Relaxed structures from a DFT study of Mo(CH2CHCH2)(CO) adsorbed on Mo(111)

They can include metastable forms and reference structures, such as a clean host or a free molecule. Learned potentials proposed many of the starting structures, and made any amorphous part.

A slab (C4H5Mo85O), relaxed in rev-vdW-DF2 with the first 42 atoms held:
95
Lattice="11.7814 0 0 -5.8907 10.203 0 0 0 27.5" pbc="T T F"
Mo 9.257 0.486 6
Mo 1.683 1.943 6
Mo 5.891 3.401 6
Mo -1.683 4.859 6
Mo 2.525 6.316 6
Mo 6.732 7.774 6
Mo -0.841 9.231 6
Mo 6.732 0.972 6.909
Mo -0.841 2.429 6.909
Mo 3.366 3.887 6.909
Mo 7.574 5.344 6.909
Mo 0 6.802 6.909
Mo 4.208 8.26 6.909
Mo -3.366 9.717 6.909
Mo 0 0 7.818
Mo 4.208 1.458 7.818
Mo 8.415 2.915 7.818
Mo 0.842 4.373 7.818
Mo 5.049 5.83 7.818
Mo -2.525 7.288 7.818
Mo 1.683 8.745 7.818
Mo 9.257 0.486 8.727
Mo 1.683 1.943 8.727
Mo 5.891 3.401 8.727
Mo -1.683 4.859 8.727
Mo 2.525 6.316 8.727
Mo 6.732 7.774 8.727
Mo -0.841 9.231 8.727
Mo 6.732 0.972 9.636
Mo -0.841 2.429 9.636
Mo 3.366 3.887 9.636
Mo 7.574 5.344 9.636
Mo 0 6.802 9.636
Mo 4.208 8.26 9.636
Mo -3.366 9.717 9.636
Mo 0 0 10.545
Mo 4.208 1.458 10.545
Mo 8.415 2.915 10.545
Mo 0.842 4.373 10.545
Mo 5.049 5.83 10.545
Mo -2.525 7.288 10.545
Mo 1.683 8.745 10.545
Mo 9.255 0.489 11.477
Mo 1.679 1.946 11.456
Mo 5.896 3.4 11.469
Mo -1.685 4.857 11.473
Mo 2.526 6.317 11.47
Mo 6.732 7.776 11.462
Mo -0.845 9.231 11.469
Mo -0.847 2.433 12.341
Mo 6.733 0.97 12.398
Mo 3.361 3.882 12.388
Mo 7.58 5.337 12.392
Mo 0.001 6.802 12.397
Mo 4.204 8.257 12.386
Mo -3.363 9.706 12.388
Mo -0.008 0.012 13.308
Mo 4.209 1.453 13.281
Mo 8.436 2.915 13.315
Mo 0.827 4.362 13.289
Mo 5.044 5.818 13.281
Mo -2.535 7.296 13.299
Mo 1.67 8.748 13.297
Mo 1.67 1.915 14.144
Mo 9.265 0.465 14.245
Mo 6.711 7.78 14.245
Mo 5.899 3.373 14.253
Mo -1.652 4.889 14.272
Mo 2.502 6.316 14.26
Mo -0.834 9.244 14.284
Mo 6.742 0.966 15.038
Mo 3.37 3.877 15.02
Mo 7.57 5.33 15.014
Mo -0.01 6.811 15.041
Mo 4.197 8.241 15.017
Mo -0.868 2.446 15.131
Mo -3.369 9.701 15.069
Mo 5.048 5.822 15.731
Mo 1.672 8.74 15.749
Mo 8.374 2.942 15.782
Mo -2.563 7.299 15.76
Mo 4.163 1.491 15.874
Mo 0.926 4.41 15.878
Mo 5.954 10 15.928
Mo 1.621 1.978 16.724
C -0.646 1.68 16.921
H 4.342 2.822 17.822
O -0.272 0.941 17.884
H 2.316 4.702 17.864
C 3.542 2.097 18.104
C 1.671 3.849 18.16
H 3.928 1.232 18.658
C 2.331 2.665 18.66
H 0.788 4.151 18.735
H 1.836 2.115 19.466

A slab (C4H5Mo85O), relaxed in rev-vdW-DF2 with the first 42 atoms held:
95
Lattice="11.7814 0 0 -5.8907 10.203 0 0 0 27.5" pbc="T T F"
Mo 9.257 0.486 6
Mo 1.683 1.943 6
Mo 5.891 3.401 6
Mo -1.683 4.859 6
Mo 2.525 6.316 6
Mo 6.732 7.774 6
Mo -0.841 9.231 6
Mo 6.732 0.972 6.909
Mo -0.841 2.429 6.909
Mo 3.366 3.887 6.909
Mo 7.574 5.344 6.909
Mo 0 6.802 6.909
Mo 4.208 8.26 6.909
Mo -3.366 9.717 6.909
Mo 0 0 7.818
Mo 4.208 1.458 7.818
Mo 8.415 2.915 7.818
Mo 0.842 4.373 7.818
Mo 5.049 5.83 7.818
Mo -2.525 7.288 7.818
Mo 1.683 8.745 7.818
Mo 9.257 0.486 8.727
Mo 1.683 1.943 8.727
Mo 5.891 3.401 8.727
Mo -1.683 4.859 8.727
Mo 2.525 6.316 8.727
Mo 6.732 7.774 8.727
Mo -0.841 9.231 8.727
Mo 6.732 0.972 9.636
Mo -0.841 2.429 9.636
Mo 3.366 3.887 9.636
Mo 7.574 5.344 9.636
Mo 0 6.802 9.636
Mo 4.208 8.26 9.636
Mo -3.366 9.717 9.636
Mo 0 0 10.545
Mo 4.208 1.458 10.545
Mo 8.415 2.915 10.545
Mo 0.842 4.373 10.545
Mo 5.049 5.83 10.545
Mo -2.525 7.288 10.545
Mo 1.683 8.745 10.545
Mo 9.257 0.486 11.469
Mo 1.68 1.945 11.467
Mo 5.889 3.401 11.457
Mo -1.683 4.856 11.464
Mo 2.526 6.313 11.466
Mo 6.737 7.773 11.468
Mo -0.843 9.23 11.467
Mo 6.734 0.965 12.39
Mo -0.842 2.425 12.398
Mo 3.355 3.881 12.389
Mo 7.577 5.343 12.39
Mo -0.004 6.791 12.396
Mo 4.209 8.257 12.403
Mo -3.368 9.714 12.397
Mo 0.001 0.004 13.296
Mo 4.2 1.452 13.277
Mo 8.412 2.914 13.281
Mo 0.846 4.368 13.297
Mo 5.047 5.831 13.282
Mo -2.534 7.273 13.294
Mo 1.671 8.743 13.279
Mo 5.881 3.401 14.155
Mo 9.262 0.495 14.263
Mo 1.694 1.932 14.281
Mo -1.697 4.822 14.273
Mo 2.529 6.324 14.265
Mo 6.72 7.781 14.27
Mo -0.874 9.233 14.26
Mo 6.728 0.956 15.015
Mo -0.837 2.423 15.035
Mo -0.012 6.793 15.01
Mo 4.188 8.291 15.018
Mo -3.371 9.703 15.035
Mo 3.359 3.876 15.056
Mo 7.576 5.33 15.055
Mo 0.002 0.002 15.746
Mo 1.655 8.732 15.731
Mo 0.837 4.379 15.754
Mo 5.043 5.806 15.799
Mo -2.525 7.263 15.751
Mo 4.236 1.469 15.877
Mo 8.363 2.898 15.881
Mo 5.878 3.391 16.826
H 5.395 0.549 17.698
H 8.025 1.466 17.695
C 5.305 4.948 17.946
C 5.163 1.561 18.114
C 7.576 2.405 18.109
O 4.979 5.857 18.639
H 4.246 1.568 18.717
C 6.264 2.288 18.704
H 8.29 2.985 18.707
H 6.076 2.829 19.633

A slab (C4H5Mo85O), relaxed in rev-vdW-DF2 with the first 42 atoms held:
95
Lattice="11.7814 0 0 -5.8907 10.203 0 0 0 27.5" pbc="T T F"
Mo 9.257 0.486 6
Mo 1.683 1.943 6
Mo 5.891 3.401 6
Mo -1.683 4.859 6
Mo 2.525 6.316 6
Mo 6.732 7.774 6
Mo -0.841 9.231 6
Mo 6.732 0.972 6.909
Mo -0.841 2.429 6.909
Mo 3.366 3.887 6.909
Mo 7.574 5.344 6.909
Mo 0 6.802 6.909
Mo 4.208 8.26 6.909
Mo -3.366 9.717 6.909
Mo 0 0 7.818
Mo 4.208 1.458 7.818
Mo 8.415 2.915 7.818
Mo 0.842 4.373 7.818
Mo 5.049 5.83 7.818
Mo -2.525 7.288 7.818
Mo 1.683 8.745 7.818
Mo 9.257 0.486 8.727
Mo 1.683 1.943 8.727
Mo 5.891 3.401 8.727
Mo -1.683 4.859 8.727
Mo 2.525 6.316 8.727
Mo 6.732 7.774 8.727
Mo -0.841 9.231 8.727
Mo 6.732 0.972 9.636
Mo -0.841 2.429 9.636
Mo 3.366 3.887 9.636
Mo 7.574 5.344 9.636
Mo 0 6.802 9.636
Mo 4.208 8.26 9.636
Mo -3.366 9.717 9.636
Mo 0 0 10.545
Mo 4.208 1.458 10.545
Mo 8.415 2.915 10.545
Mo 0.842 4.373 10.545
Mo 5.049 5.83 10.545
Mo -2.525 7.288 10.545
Mo 1.683 8.745 10.545
Mo 9.253 0.489 11.475
Mo 1.675 1.954 11.457
Mo 5.893 3.405 11.459
Mo -1.68 4.857 11.475
Mo 2.526 6.31 11.473
Mo 6.731 7.777 11.464
Mo -0.843 9.225 11.461
Mo 6.737 0.964 12.388
Mo -0.845 2.417 12.374
Mo 3.364 3.889 12.398
Mo 7.576 5.341 12.384
Mo 0.004 6.793 12.394
Mo 4.202 8.256 12.393
Mo -3.366 9.709 12.386
Mo 4.211 1.458 13.25
Mo 11.769 0.005 13.287
Mo 8.426 2.916 13.298
Mo 0.842 4.349 13.313
Mo 5.042 5.82 13.291
Mo -2.537 7.302 13.295
Mo 1.678 8.738 13.29
Mo 1.69 1.909 14.184
Mo 5.893 3.378 14.227
Mo -1.667 4.868 14.25
Mo 9.27 0.481 14.28
Mo 2.518 6.306 14.282
Mo 6.716 7.792 14.26
Mo -0.847 9.239 14.266
Mo 6.755 0.959 15.011
Mo 7.571 5.349 15.002
Mo -0.011 6.81 15.022
Mo 4.194 8.237 15.026
Mo -0.859 2.438 15.119
Mo 3.386 3.886 15.076
Mo -3.369 9.722 15.069
Mo 1.662 8.736 15.741
Mo 8.321 2.946 15.757
Mo 0.885 4.402 15.819
Mo 5.063 5.825 15.755
Mo -2.549 7.294 15.752
Mo 4.211 1.427 15.871
Mo 5.905 10.095 15.868
Mo 1.541 1.971 16.817
H -1.473 2.787 17.015
C -0.419 3.09 17.443
C 3.584 2.389 17.513
H 10.709 0.452 17.599
H -0.531 4.125 17.821
C -0.059 0.72 18.042
C 0.041 2.108 18.406
O 3.022 2.755 18.53
H -5.634 10.185 18.788
H 0.432 2.423 19.375

A slab (C4H5Mo85O), relaxed in rev-vdW-DF2 with the first 42 atoms held:
95
Lattice="11.7814 0 0 -5.8907 10.203 0 0 0 27.5" pbc="T T F"
Mo 9.257 0.486 6
Mo 1.683 1.943 6
Mo 5.891 3.401 6
Mo -1.683 4.859 6
Mo 2.525 6.316 6
Mo 6.732 7.774 6
Mo -0.841 9.231 6
Mo 6.732 0.972 6.909
Mo -0.841 2.429 6.909
Mo 3.366 3.887 6.909
Mo 7.574 5.344 6.909
Mo 0 6.802 6.909
Mo 4.208 8.26 6.909
Mo -3.366 9.717 6.909
Mo 0 0 7.818
Mo 4.208 1.458 7.818
Mo 8.415 2.915 7.818
Mo 0.842 4.373 7.818
Mo 5.049 5.83 7.818
Mo -2.525 7.288 7.818
Mo 1.683 8.745 7.818
Mo 9.257 0.486 8.727
Mo 1.683 1.943 8.727
Mo 5.891 3.401 8.727
Mo -1.683 4.859 8.727
Mo 2.525 6.316 8.727
Mo 6.732 7.774 8.727
Mo -0.841 9.231 8.727
Mo 6.732 0.972 9.636
Mo -0.841 2.429 9.636
Mo 3.366 3.887 9.636
Mo 7.574 5.344 9.636
Mo 0 6.802 9.636
Mo 4.208 8.26 9.636
Mo -3.366 9.717 9.636
Mo 0 0 10.545
Mo 4.208 1.458 10.545
Mo 8.415 2.915 10.545
Mo 0.842 4.373 10.545
Mo 5.049 5.83 10.545
Mo -2.525 7.288 10.545
Mo 1.683 8.745 10.545
Mo 9.26 0.48 11.47
Mo 1.685 1.939 11.47
Mo 5.887 3.397 11.466
Mo -1.689 4.857 11.466
Mo 2.522 6.314 11.455
Mo 6.732 7.774 11.462
Mo -0.842 9.238 11.474
Mo 3.357 3.882 12.35
Mo 6.73 0.965 12.401
Mo -0.853 2.419 12.397
Mo 7.577 5.341 12.384
Mo -0.002 6.799 12.391
Mo 4.212 8.261 12.389
Mo -3.36 9.726 12.403
Mo 4.198 1.481 13.315
Mo 8.407 2.896 13.295
Mo 0.838 4.361 13.276
Mo 5.036 5.815 13.302
Mo -2.516 7.296 13.286
Mo 1.679 8.751 13.296
Mo 5.886 10.187 13.304
Mo 2.539 6.314 14.141
Mo 5.89 3.418 14.219
Mo 6.749 7.763 14.237
Mo 9.248 0.46 14.288
Mo 1.634 1.946 14.253
Mo -1.693 4.846 14.252
Mo -0.838 9.262 14.273
Mo -0.865 2.406 15.036
Mo 3.336 3.869 15.047
Mo 7.585 5.337 15.008
Mo -0.011 6.805 15.026
Mo -3.344 9.742 15.03
Mo 6.705 0.974 15.05
Mo 4.216 8.254 15.067
Mo 8.398 2.912 15.742
Mo -2.539 7.294 15.738
Mo 4.223 1.517 15.833
Mo 5.892 10.161 15.764
Mo 0.718 4.405 15.856
Mo 5.139 5.912 15.9
Mo 1.657 8.685 15.874
Mo 2.562 6.18 16.728
C 3.909 4.587 17.028
O 3.886 3.279 17.161
H -0.162 5.359 17.805
H 0.391 8.021 17.804
C 0.908 5.222 18.1
C 1.426 7.721 18.096
H 1.082 4.291 18.654
C 1.567 6.386 18.651
H 1.946 8.499 18.668
H 2.243 6.244 19.499

A slab (C4H5Mo85O), relaxed in rev-vdW-DF2 with the first 42 atoms held:
95
Lattice="11.7814 0 0 -5.8907 10.203 0 0 0 27.5" pbc="T T F"
Mo 9.257 0.486 6
Mo 1.683 1.943 6
Mo 5.891 3.401 6
Mo -1.683 4.859 6
Mo 2.525 6.316 6
Mo 6.732 7.774 6
Mo -0.841 9.231 6
Mo 6.732 0.972 6.909
Mo -0.841 2.429 6.909
Mo 3.366 3.887 6.909
Mo 7.574 5.344 6.909
Mo 0 6.802 6.909
Mo 4.208 8.26 6.909
Mo -3.366 9.717 6.909
Mo 0 0 7.818
Mo 4.208 1.458 7.818
Mo 8.415 2.915 7.818
Mo 0.842 4.373 7.818
Mo 5.049 5.83 7.818
Mo -2.525 7.288 7.818
Mo 1.683 8.745 7.818
Mo 9.257 0.486 8.727
Mo 1.683 1.943 8.727
Mo 5.891 3.401 8.727
Mo -1.683 4.859 8.727
Mo 2.525 6.316 8.727
Mo 6.732 7.774 8.727
Mo -0.841 9.231 8.727
Mo 6.732 0.972 9.636
Mo -0.841 2.429 9.636
Mo 3.366 3.887 9.636
Mo 7.574 5.344 9.636
Mo 0 6.802 9.636
Mo 4.208 8.26 9.636
Mo -3.366 9.717 9.636
Mo 0 0 10.545
Mo 4.208 1.458 10.545
Mo 8.415 2.915 10.545
Mo 0.842 4.373 10.545
Mo 5.049 5.83 10.545
Mo -2.525 7.288 10.545
Mo 1.683 8.745 10.545
Mo 9.25 0.489 11.456
Mo 1.687 1.943 11.462
Mo 5.89 3.404 11.482
Mo -1.684 4.847 11.468
Mo 2.525 6.311 11.467
Mo 6.729 7.771 11.464
Mo -0.848 9.235 11.474
Mo 4.196 8.258 12.348
Mo 6.728 0.963 12.378
Mo -0.838 2.427 12.382
Mo 3.377 3.888 12.396
Mo 7.574 5.337 12.399
Mo -0.011 6.792 12.381
Mo -3.36 9.716 12.382
Mo 4.227 1.463 13.308
Mo 8.403 2.897 13.318
Mo 0.841 4.349 13.298
Mo 5.038 5.862 13.316
Mo -2.532 7.273 13.29
Mo 1.673 8.74 13.278
Mo 5.882 10.189 13.306
Mo 9.269 0.477 14.162
Mo 1.709 1.93 14.232
Mo 2.489 6.312 14.231
Mo 6.734 7.788 14.212
Mo 5.898 3.422 14.271
Mo -1.675 4.848 14.272
Mo -0.825 9.227 14.264
Mo 3.392 3.916 15.03
Mo 7.55 5.362 15.042
Mo -0.026 6.759 15.021
Mo -3.349 9.702 15.008
Mo 6.718 0.983 15.145
Mo -0.832 2.421 15.071
Mo 4.178 8.261 15.057
Mo -2.549 7.28 15.742
Mo 4.119 1.477 15.768
Mo 8.476 2.93 15.816
Mo 0.85 4.33 15.764
Mo 5.067 5.903 15.83
Mo 1.599 8.613 15.848
Mo 0.102 0.086 15.91
Mo 9.223 0.316 16.733
C 4.789 8.988 17.02
H 6.263 1.282 17.102
O 4.729 7.671 17.148
C 7.361 1.55 17.444
H 0.67 9.204 17.683
H 7.303 2.593 17.833
C 1.738 9.384 18.033
C 7.851 0.563 18.401
H 2.056 8.609 18.74
H 8.249 0.859 19.375
